Relaxed surfaces of MgMnS2 (Pmn21)

Miller indices refer to the conventional cell with roughly a = 4.0 Å, b = 6.9 Å, c = 6.5 Å. A slab's termination, or an adsorbate's site, needn't be the most stable one. Unless it was free, the lattice is the bulk crystal's, which may come from another functional.

A (001) slab (8 Mg, 8 Mn and 16 S atoms), relaxed in r2SCAN+rVV10 with the first 16 atoms held:
32
Lattice="6.9136 0 0 0 8.0512 0 0 0 25.2149" pbc="T T F"
Mg 6.459 0.038 10.398
Mg 6.459 4.064 10.398
S 4.025 0.044 10.78
S 4.025 4.069 10.78
S 0.625 2.052 11.184
S 0.625 6.078 11.184
Mn 3.026 2.073 11.579
Mn 3.026 6.098 11.579
Mg 0.454 2.081 13.636
Mg 0.454 6.107 13.636
S 2.889 2.087 14.018
S 2.889 6.112 14.018
S 6.288 0.07 14.422
S 6.288 4.095 14.422
Mn 3.888 0.09 14.817
Mn 3.888 4.116 14.817
S 3.128 2.044 7.44
S 3.128 6.069 7.44
Mg 0.841 2.047 7.887
Mg 0.841 6.072 7.887
S 6.457 0.034 7.966
S 6.457 4.06 7.966
Mn 3.988 0.033 8.288
Mn 3.988 4.059 8.288
Mg 6.403 0.109 16.927
Mg 6.403 4.135 16.927
Mn 2.668 2.176 17.024
Mn 2.668 6.202 17.024
S 3.908 0.14 17.211
S 3.908 4.165 17.211
S 0.486 2.123 17.7
S 0.486 6.149 17.7

A (130) slab (24 Mg, 24 Mn and 48 S atoms), relaxed in r2SCAN+rVV10 with the first 32 atoms held:
96
Lattice="12.9527 0 0 6.3636 13.9152 0 0 0 24.5723" pbc="T T F"
Mn 4.271 1.939 11.16
Mn 10.748 1.939 11.16
Mg 5.396 8.899 11.186
Mg 11.872 8.899 11.186
S 1.833 2 11.283
S 8.309 2 11.283
S 4.629 6.611 11.252
S 11.106 6.611 11.252
S 7.849 8.979 11.337
S 14.325 8.979 11.337
S 11.453 13.604 11.298
S 17.93 13.604 11.298
Mg 8.653 6.701 11.397
Mg 15.129 6.701 11.397
Mn 7.416 13.68 11.412
Mn 13.892 13.68 11.412
Mg 5.434 5.406 13.186
Mg 11.91 5.406 13.186
Mn 10.673 12.361 13.16
Mn 17.149 12.361 13.16
S 4.667 3.118 13.252
S 11.143 3.118 13.252
S 7.886 5.486 13.337
S 14.363 5.486 13.337
S 5.014 10.111 13.298
S 11.491 10.111 13.298
S 8.234 12.422 13.283
S 14.71 12.422 13.283
Mg 2.214 3.208 13.397
Mg 8.691 3.208 13.397
Mn 7.453 10.186 13.412
Mn 13.93 10.186 13.412
S 1.449 2.216 7.226
S 7.925 2.216 7.226
S 5.057 6.471 7.157
S 11.534 6.471 7.157
S 10.985 13.539 7.155
S 17.461 13.539 7.155
S 8.171 9.026 7.263
S 14.647 9.026 7.263
Mg 5.627 1.714 7.467
Mg 12.104 1.714 7.467
Mn 3.91 8.432 7.612
Mn 10.387 8.432 7.612
Mg 2.428 0.16 7.817
Mg 8.904 0.16 7.817
Mn 7.215 7.019 7.861
Mn 13.691 7.019 7.861
Mn 4.283 5.449 9.122
Mn 10.759 5.449 9.122
Mg 11.784 12.411 9.118
Mg 18.261 12.411 9.118
S 11.055 10.078 9.242
S 17.532 10.078 9.242
S 5.064 3.182 9.313
S 11.541 3.182 9.313
S 8.311 5.489 9.296
S 14.788 5.489 9.296
S 7.773 12.502 9.315
S 14.249 12.502 9.315
Mn 7.536 3.245 9.358
Mn 14.013 3.245 9.358
Mg 8.571 10.215 9.36
Mg 15.047 10.215 9.36
Mg 5.443 1.91 15.241
Mg 11.919 1.91 15.241
Mn 4.264 8.877 15.209
Mn 10.74 8.877 15.209
S 1.457 2.008 15.339
S 7.933 2.008 15.339
S 5.061 6.614 15.284
S 11.538 6.614 15.284
S 8.266 8.925 15.262
S 14.743 8.925 15.262
S 11.044 13.519 15.265
S 17.52 13.519 15.265
Mn 7.5 6.684 15.447
Mn 13.977 6.684 15.447
Mg 8.581 13.604 15.468
Mg 15.057 13.604 15.468
Mn 4.008 5.062 16.706
Mn 10.485 5.062 16.706
Mg 5.598 11.953 16.764
Mg 12.075 11.953 16.764
Mn 7.357 3.658 16.998
Mn 13.833 3.658 16.998
Mg 8.811 10.384 17.119
Mg 15.288 10.384 17.119
S 5.096 3.105 17.331
S 11.573 3.105 17.331
S 8.354 5.677 17.421
S 14.831 5.677 17.421
S 4.636 9.89 17.351
S 11.113 9.89 17.351
S 7.795 12.471 17.431
S 14.271 12.471 17.431

A (102) slab (20 Mg, 20 Mn and 40 S atoms), relaxed in r2SCAN+rVV10 with the first 32 atoms held:
80
Lattice="6.9136 0 0 0 20.7594 0 0 0 26.5598" pbc="T T F"
S 6.288 5.224 10.927
S 6.288 15.604 10.927
Mn 3.888 5.487 11.224
Mn 3.888 15.866 11.224
Mg 0.454 3.16 11.57
Mg 0.454 13.539 11.57
S 2.889 3.402 11.865
S 2.889 13.782 11.865
S 0.625 8.841 12.183
S 0.625 19.221 12.183
Mn 3.026 9.103 12.479
Mn 3.026 19.483 12.479
Mg 6.459 6.777 12.826
Mg 6.459 17.156 12.826
S 4.025 7.019 13.121
S 4.025 17.399 13.121
S 6.288 2.078 13.439
S 6.288 12.458 13.439
Mn 3.888 2.341 13.735
Mn 3.888 12.72 13.735
Mg 0.454 0.014 14.082
Mg 0.454 10.393 14.082
S 2.889 0.256 14.377
S 2.889 10.636 14.377
S 0.625 5.695 14.695
S 0.625 16.075 14.695
Mn 3.026 5.957 14.991
Mn 3.026 16.337 14.991
Mg 6.459 3.631 15.338
Mg 6.459 14.01 15.338
S 4.025 3.873 15.632
S 4.025 14.253 15.632
S 0.479 4.812 7.105
S 0.479 15.192 7.105
S 3.958 2.605 7.931
Mn 2.625 4.479 7.917
S 3.958 12.984 7.931
Mn 2.625 14.858 7.917
Mg 6.245 3.115 8.237
Mg 6.245 13.495 8.237
S 6.293 8.503 8.327
S 6.293 18.883 8.327
Mg 0.317 6.405 8.928
Mg 0.317 16.785 8.928
Mn 4.151 8.338 9.13
Mn 4.151 18.718 9.13
S 2.805 6.435 9.342
S 2.805 16.815 9.342
S 0.612 1.662 9.66
S 0.612 12.041 9.66
Mn 3.029 1.863 9.952
Mn 3.029 12.243 9.952
Mg 6.517 9.931 10.256
Mg 6.517 20.311 10.256
S 4.044 10.174 10.651
S 4.044 20.554 10.651
S 6.319 9.31 15.956
S 6.319 19.69 15.956
Mn 3.867 9.519 16.253
Mn 3.867 19.899 16.253
Mg 0.466 7.234 16.629
Mg 0.466 17.614 16.629
S 2.918 7.414 16.885
S 2.918 17.794 16.885
S 0.592 2.574 17.262
S 0.592 12.954 17.262
Mg 6.157 0.657 17.622
Mn 3.069 2.61 17.553
Mg 6.157 11.037 17.622
Mn 3.069 12.989 17.553
Mn 4.162 5.669 17.903
Mn 4.162 16.049 17.903
S 3.901 0.515 18.213
S 3.901 10.895 18.213
S 6.324 6.302 18.545
S 6.324 16.682 18.545
Mg 0.837 4.471 18.791
Mg 0.837 14.851 18.791
S 3.097 4.192 19.368
S 3.097 14.571 19.368
